Relaxed surfaces of Sm10Te19 (P42/n)

Miller indices refer to the conventional cell with roughly a = 9.8 Å, c = 18.1 Å. A slab's termination, or an adsorbate's site, needn't be the most stable one. Unless it was free, the lattice is the bulk crystal's, which may come from another functional.

A (001) slab with O added as an adsorbate (1 O, 20 Sm and 38 Te atoms), relaxed in r2SCAN+rVV10 with the first 39 atoms held:
59
Lattice="9.8925 0 0 0 9.8925 0 0 0 31.1624" pbc="T T F"
Te 0.538 1.491 6.416
Te 4.409 3.455 6.416
Te 2.473 7.419 6.399
Te 8.367 5.427 6.45
Te 6.471 9.412 6.45
Sm 3.509 0.497 7.343
Sm 1.437 4.449 7.343
Sm 7.419 2.473 7.499
Sm 5.383 6.432 7.525
Sm 9.456 8.407 7.525
Te 8.556 0.588 9.848
Te 6.283 4.358 9.848
Te 3.318 5.207 9.826
Te 0.575 6.286 9.833
Te 7.419 7.419 9.844
Te 4.371 8.553 9.833
Te 1.629 9.631 9.826
Te 5.195 1.62 9.852
Te 9.644 3.327 9.852
Sm 8.404 5.377 12.195
Sm 2.473 7.419 12.208
Sm 6.434 9.462 12.195
Sm 0.505 1.461 12.363
Sm 4.441 3.486 12.363
Te 5.435 6.448 13.103
Te 9.404 8.391 13.103
Te 3.457 0.517 13.202
Te 7.419 2.473 13.2
Te 1.489 4.429 13.202
Te 8.403 5.463 15.461
Te 2.473 7.419 15.462
Te 6.436 9.375 15.461
Te 0.489 1.502 15.559
Te 4.458 3.444 15.559
Sm 5.451 6.407 16.299
Sm 9.387 8.432 16.299
Sm 3.458 0.431 16.467
Sm 7.419 2.473 16.454
Sm 1.488 4.515 16.467
Te 8.297 0.264 18.845
Te 5.562 1.286 18.816
Te 2.47 2.467 18.786
Te 3.586 5.512 18.809
Te 0.225 6.597 18.816
Te 4.712 8.221 18.836
Te 1.35 9.345 18.787
Te 9.298 3.644 18.863
Te 6.548 4.703 18.876
Sm 4.523 3.293 21.088
Sm 2.395 7.481 21.111
Sm 0.482 1.544 21.152
Sm 8.4 5.643 21.362
Sm 6.538 9.264 21.351
O 6.651 7.027 21.764
Te 3.533 0.442 22.214
Te 7.501 2.555 22.257
Te 1.659 4.534 22.272
Te 9.548 8.559 22.348
Te 4.911 6.126 22.513

A (001) slab with O added as an adsorbate (1 O, 20 Sm and 38 Te atoms), relaxed in r2SCAN+rVV10 with the first 39 atoms held:
59
Lattice="9.8925 0 0 0 9.8925 0 0 0 31.1624" pbc="T T F"
Te 0.538 1.491 6.416
Te 4.409 3.455 6.416
Te 2.473 7.419 6.399
Te 8.367 5.427 6.45
Te 6.471 9.412 6.45
Sm 3.509 0.497 7.343
Sm 1.437 4.449 7.343
Sm 7.419 2.473 7.499
Sm 5.383 6.432 7.525
Sm 9.456 8.407 7.525
Te 8.556 0.588 9.848
Te 6.283 4.358 9.848
Te 3.318 5.207 9.826
Te 0.575 6.286 9.833
Te 7.419 7.419 9.844
Te 4.371 8.553 9.833
Te 1.629 9.631 9.826
Te 5.195 1.62 9.852
Te 9.644 3.327 9.852
Sm 8.404 5.377 12.195
Sm 2.473 7.419 12.208
Sm 6.434 9.462 12.195
Sm 0.505 1.461 12.363
Sm 4.441 3.486 12.363
Te 5.435 6.448 13.103
Te 9.404 8.391 13.103
Te 3.457 0.517 13.202
Te 7.419 2.473 13.2
Te 1.489 4.429 13.202
Te 8.403 5.463 15.461
Te 2.473 7.419 15.462
Te 6.436 9.375 15.461
Te 0.489 1.502 15.559
Te 4.458 3.444 15.559
Sm 5.451 6.407 16.299
Sm 9.387 8.432 16.299
Sm 3.458 0.431 16.467
Sm 7.419 2.473 16.454
Sm 1.488 4.515 16.467
Te 8.403 0.333 18.809
Te 6.436 4.613 18.809
Te 3.563 5.457 18.841
Te 0.323 6.519 18.808
Te 4.623 8.32 18.808
Te 1.384 9.381 18.841
Te 5.507 1.307 18.878
Te 2.473 2.473 18.854
Te 9.331 3.639 18.878
O 7.419 7.419 20.417
Sm 0.449 1.55 21.335
Sm 4.497 3.396 21.335
Sm 2.473 7.419 21.344
Sm 8.235 5.785 21.393
Sm 6.604 9.054 21.393
Te 3.442 0.5 22.233
Te 7.419 2.473 22.229
Te 1.504 4.447 22.233
Te 5.177 6.29 22.6
Te 9.662 8.549 22.6

A (001) slab with S added as an adsorbate (1 S, 20 Sm and 38 Te atoms), relaxed in r2SCAN+rVV10 with the first 39 atoms held:
59
Lattice="9.8925 0 0 0 9.8925 0 0 0 31.1624" pbc="T T F"
Te 0.538 1.491 6.416
Te 4.409 3.455 6.416
Te 2.473 7.419 6.399
Te 8.367 5.427 6.45
Te 6.471 9.412 6.45
Sm 3.509 0.497 7.343
Sm 1.437 4.449 7.343
Sm 7.419 2.473 7.499
Sm 5.383 6.432 7.525
Sm 9.456 8.407 7.525
Te 8.556 0.588 9.848
Te 6.283 4.358 9.848
Te 3.318 5.207 9.826
Te 0.575 6.286 9.833
Te 7.419 7.419 9.844
Te 4.371 8.553 9.833
Te 1.629 9.631 9.826
Te 5.195 1.62 9.852
Te 9.644 3.327 9.852
Sm 8.404 5.377 12.195
Sm 2.473 7.419 12.208
Sm 6.434 9.462 12.195
Sm 0.505 1.461 12.363
Sm 4.441 3.486 12.363
Te 5.435 6.448 13.103
Te 9.404 8.391 13.103
Te 3.457 0.517 13.202
Te 7.419 2.473 13.2
Te 1.489 4.429 13.202
Te 8.403 5.463 15.461
Te 2.473 7.419 15.462
Te 6.436 9.375 15.461
Te 0.489 1.502 15.559
Te 4.458 3.444 15.559
Sm 5.451 6.407 16.299
Sm 9.387 8.432 16.299
Sm 3.458 0.431 16.467
Sm 7.419 2.473 16.454
Sm 1.488 4.515 16.467
Te 8.244 0.237 18.81
Te 5.525 1.349 18.844
Te 9.328 3.602 18.796
Te 6.595 4.708 18.809
Te 3.619 5.518 18.789
Te 0.227 6.56 18.785
Te 1.32 9.281 18.836
Te 2.499 2.429 18.889
Te 4.659 8.29 18.852
Sm 0.298 1.495 21.096
Sm 2.371 7.223 21.146
Sm 4.62 3.526 21.184
Sm 8.449 5.438 21.3
Sm 6.414 9.407 21.346
Te 1.522 4.397 22.214
Te 7.535 2.582 22.283
Te 5.472 6.463 22.257
Te 9.279 8.355 22.288
S 4.605 1.133 22.662
Te 2.42 9.868 22.833

A (001) slab with S added as an adsorbate (1 S, 20 Sm and 38 Te atoms), relaxed in r2SCAN+rVV10 with the first 39 atoms held:
59
Lattice="9.8925 0 0 0 9.8925 0 0 0 31.1624" pbc="T T F"
Te 0.538 1.491 6.416
Te 4.409 3.455 6.416
Te 2.473 7.419 6.399
Te 8.367 5.427 6.45
Te 6.471 9.412 6.45
Sm 3.509 0.497 7.343
Sm 1.437 4.449 7.343
Sm 7.419 2.473 7.499
Sm 5.383 6.432 7.525
Sm 9.456 8.407 7.525
Te 8.556 0.588 9.848
Te 6.283 4.358 9.848
Te 3.318 5.207 9.826
Te 0.575 6.286 9.833
Te 7.419 7.419 9.844
Te 4.371 8.553 9.833
Te 1.629 9.631 9.826
Te 5.195 1.62 9.852
Te 9.644 3.327 9.852
Sm 8.404 5.377 12.195
Sm 2.473 7.419 12.208
Sm 6.434 9.462 12.195
Sm 0.505 1.461 12.363
Sm 4.441 3.486 12.363
Te 5.435 6.448 13.103
Te 9.404 8.391 13.103
Te 3.457 0.517 13.202
Te 7.419 2.473 13.2
Te 1.489 4.429 13.202
Te 8.403 5.463 15.461
Te 2.473 7.419 15.462
Te 6.436 9.375 15.461
Te 0.489 1.502 15.559
Te 4.458 3.444 15.559
Sm 5.451 6.407 16.299
Sm 9.387 8.432 16.299
Sm 3.458 0.431 16.467
Sm 7.419 2.473 16.454
Sm 1.488 4.515 16.467
Te 8.261 0.269 18.793
Te 5.517 1.315 18.837
Te 9.322 3.631 18.837
Te 6.578 4.677 18.793
Te 3.6 5.495 18.833
Te 0.249 6.603 18.816
Te 4.698 8.236 18.816
Te 1.346 9.344 18.833
Te 2.473 2.473 18.873
Sm 2.473 7.419 21.146
Sm 0.368 1.544 21.179
Sm 4.578 3.403 21.179
Sm 8.345 5.496 21.291
Sm 6.494 9.342 21.291
Te 7.419 2.473 22.27
Te 5.469 6.382 22.254
Te 9.369 8.457 22.254
Te 3.715 0.05 22.543
Te 1.231 4.896 22.543
S 2.473 2.473 22.692

A (001) slab (20 Sm and 38 Te atoms), relaxed in r2SCAN+rVV10 with the first 39 atoms held:
58
Lattice="9.8925 0 0 0 9.8925 0 0 0 31.1624" pbc="T T F"
Te 0.538 1.491 6.416
Te 4.409 3.455 6.416
Te 2.473 7.419 6.399
Te 8.367 5.427 6.45
Te 6.471 9.412 6.45
Sm 3.509 0.497 7.343
Sm 1.437 4.449 7.343
Sm 7.419 2.473 7.499
Sm 5.383 6.432 7.525
Sm 9.456 8.407 7.525
Te 8.556 0.588 9.848
Te 6.283 4.358 9.848
Te 3.318 5.207 9.826
Te 0.575 6.286 9.833
Te 7.419 7.419 9.844
Te 4.371 8.553 9.833
Te 1.629 9.631 9.826
Te 5.195 1.62 9.852
Te 9.644 3.327 9.852
Sm 8.404 5.377 12.195
Sm 2.473 7.419 12.208
Sm 6.434 9.462 12.195
Sm 0.505 1.461 12.363
Sm 4.441 3.486 12.363
Te 5.435 6.448 13.103
Te 9.404 8.391 13.103
Te 3.457 0.517 13.202
Te 7.419 2.473 13.2
Te 1.489 4.429 13.202
Te 8.403 5.463 15.461
Te 2.473 7.419 15.462
Te 6.436 9.375 15.461
Te 0.489 1.502 15.559
Te 4.458 3.444 15.559
Sm 5.451 6.407 16.299
Sm 9.387 8.432 16.299
Sm 3.458 0.431 16.467
Sm 7.419 2.473 16.454
Sm 1.488 4.515 16.467
Te 8.273 0.259 18.839
Te 5.527 1.349 18.829
Te 2.479 2.476 18.819
Te 9.321 3.6 18.829
Te 6.576 4.693 18.839
Te 3.606 5.541 18.818
Te 0.248 6.564 18.809
Te 4.706 8.279 18.81
Te 1.348 9.304 18.817
Sm 0.444 1.487 21.138
Sm 4.517 3.468 21.139
Sm 2.481 7.425 21.167
Sm 8.463 5.446 21.318
Sm 6.393 9.403 21.318
Te 3.437 0.494 22.209
Te 1.531 4.468 22.211
Te 5.493 6.445 22.245
Te 9.367 8.407 22.246
Te 7.428 2.479 22.262

A (001) slab (20 Sm and 38 Te atoms), relaxed in HSE06+D4 with the first 39 atoms held:
58
Lattice="9.8925 0 0 0 9.8925 0 0 0 31.1624" pbc="T T F"
Te 0.538 1.491 6.416
Te 4.409 3.455 6.416
Te 2.473 7.419 6.399
Te 8.367 5.427 6.45
Te 6.471 9.412 6.45
Sm 3.509 0.497 7.343
Sm 1.437 4.449 7.343
Sm 7.419 2.473 7.499
Sm 5.383 6.432 7.525
Sm 9.456 8.407 7.525
Te 8.556 0.588 9.848
Te 6.283 4.358 9.848
Te 3.318 5.207 9.826
Te 0.575 6.286 9.833
Te 7.419 7.419 9.844
Te 4.371 8.553 9.833
Te 1.629 9.631 9.826
Te 5.195 1.62 9.852
Te 9.644 3.327 9.852
Sm 8.404 5.377 12.195
Sm 2.473 7.419 12.208
Sm 6.434 9.462 12.195
Sm 0.505 1.461 12.363
Sm 4.441 3.486 12.363
Te 5.435 6.448 13.103
Te 9.404 8.391 13.103
Te 3.457 0.517 13.202
Te 7.419 2.473 13.2
Te 1.489 4.429 13.202
Te 8.403 5.463 15.461
Te 2.473 7.419 15.462
Te 6.436 9.375 15.461
Te 0.489 1.502 15.559
Te 4.458 3.444 15.559
Sm 5.451 6.407 16.299
Sm 9.387 8.432 16.299
Sm 3.458 0.431 16.467
Sm 7.419 2.473 16.454
Sm 1.488 4.515 16.467
Te 8.249 0.262 18.796
Te 5.543 1.316 18.795
Te 2.473 2.473 18.773
Te 9.296 3.63 18.795
Te 6.59 4.684 18.796
Te 3.629 5.555 18.769
Te 0.252 6.581 18.772
Te 4.694 8.258 18.772
Te 1.318 9.284 18.769
Sm 0.427 1.488 21.06
Sm 4.519 3.458 21.06
Sm 2.473 7.419 21.1
Sm 8.455 5.452 21.256
Sm 6.384 9.387 21.256
Te 3.418 0.483 22.095
Te 1.528 4.463 22.095
Te 7.419 2.473 22.166
Te 5.484 6.433 22.153
Te 9.355 8.406 22.153

A (001) slab with O added as an adsorbate (1 O, 20 Sm and 38 Te atoms), relaxed in HSE06+D4 with the first 39 atoms held:
59
Lattice="9.8925 0 0 0 9.8925 0 0 0 31.1624" pbc="T T F"
Te 0.538 1.491 6.416
Te 4.409 3.455 6.416
Te 2.473 7.419 6.399
Te 8.367 5.427 6.45
Te 6.471 9.412 6.45
Sm 3.509 0.497 7.343
Sm 1.437 4.449 7.343
Sm 7.419 2.473 7.499
Sm 5.383 6.432 7.525
Sm 9.456 8.407 7.525
Te 8.556 0.588 9.848
Te 6.283 4.358 9.848
Te 3.318 5.207 9.826
Te 0.575 6.286 9.833
Te 7.419 7.419 9.844
Te 4.371 8.553 9.833
Te 1.629 9.631 9.826
Te 5.195 1.62 9.852
Te 9.644 3.327 9.852
Sm 8.404 5.377 12.195
Sm 2.473 7.419 12.208
Sm 6.434 9.462 12.195
Sm 0.505 1.461 12.363
Sm 4.441 3.486 12.363
Te 5.435 6.448 13.103
Te 9.404 8.391 13.103
Te 3.457 0.517 13.202
Te 7.419 2.473 13.2
Te 1.489 4.429 13.202
Te 8.403 5.463 15.461
Te 2.473 7.419 15.462
Te 6.436 9.375 15.461
Te 0.489 1.502 15.559
Te 4.458 3.444 15.559
Sm 5.451 6.407 16.299
Sm 9.387 8.432 16.299
Sm 3.458 0.431 16.467
Sm 7.419 2.473 16.454
Sm 1.488 4.515 16.467
Te 2.472 2.465 18.742
Te 1.323 9.331 18.738
Te 8.285 0.272 18.798
Te 5.581 1.255 18.784
Te 9.282 3.676 18.83
Te 6.567 4.697 18.834
Te 3.612 5.521 18.761
Te 0.236 6.617 18.772
Te 4.7 8.201 18.796
Sm 4.534 3.286 21.009
Sm 2.398 7.479 21.04
Sm 0.476 1.557 21.072
Sm 8.406 5.663 21.293
Sm 6.543 9.255 21.281
O 6.637 7.019 21.682
Te 3.532 0.436 22.102
Te 7.502 2.561 22.159
Te 1.669 4.537 22.151
Te 9.549 8.568 22.25
Te 4.912 6.122 22.413

A (001) slab with S added as an adsorbate (1 S, 20 Sm and 38 Te atoms), relaxed in HSE06+D4 with the first 39 atoms held:
59
Lattice="9.8925 0 0 0 9.8925 0 0 0 31.1624" pbc="T T F"
Te 0.538 1.491 6.416
Te 4.409 3.455 6.416
Te 2.473 7.419 6.399
Te 8.367 5.427 6.45
Te 6.471 9.412 6.45
Sm 3.509 0.497 7.343
Sm 1.437 4.449 7.343
Sm 7.419 2.473 7.499
Sm 5.383 6.432 7.525
Sm 9.456 8.407 7.525
Te 8.556 0.588 9.848
Te 6.283 4.358 9.848
Te 3.318 5.207 9.826
Te 0.575 6.286 9.833
Te 7.419 7.419 9.844
Te 4.371 8.553 9.833
Te 1.629 9.631 9.826
Te 5.195 1.62 9.852
Te 9.644 3.327 9.852
Sm 8.404 5.377 12.195
Sm 2.473 7.419 12.208
Sm 6.434 9.462 12.195
Sm 0.505 1.461 12.363
Sm 4.441 3.486 12.363
Te 5.435 6.448 13.103
Te 9.404 8.391 13.103
Te 3.457 0.517 13.202
Te 7.419 2.473 13.2
Te 1.489 4.429 13.202
Te 8.403 5.463 15.461
Te 2.473 7.419 15.462
Te 6.436 9.375 15.461
Te 0.489 1.502 15.559
Te 4.458 3.444 15.559
Sm 5.451 6.407 16.299
Sm 9.387 8.432 16.299
Sm 3.458 0.431 16.467
Sm 7.419 2.473 16.454
Sm 1.488 4.515 16.467
Te 3.64 5.539 18.743
Te 0.228 6.578 18.747
Te 8.226 0.243 18.766
Te 5.548 1.321 18.805
Te 2.496 2.428 18.845
Te 9.305 3.631 18.766
Te 6.611 4.702 18.77
Te 4.657 8.275 18.816
Te 1.298 9.258 18.79
Sm 0.288 1.501 21.017
Sm 4.625 3.518 21.103
Sm 2.372 7.22 21.081
Sm 8.451 5.443 21.242
Sm 6.422 9.392 21.279
Te 1.525 4.393 22.098
Te 7.524 2.576 22.181
Te 5.474 6.455 22.165
Te 9.292 8.362 22.187
S 4.598 1.121 22.556
Te 2.428 9.877 22.723
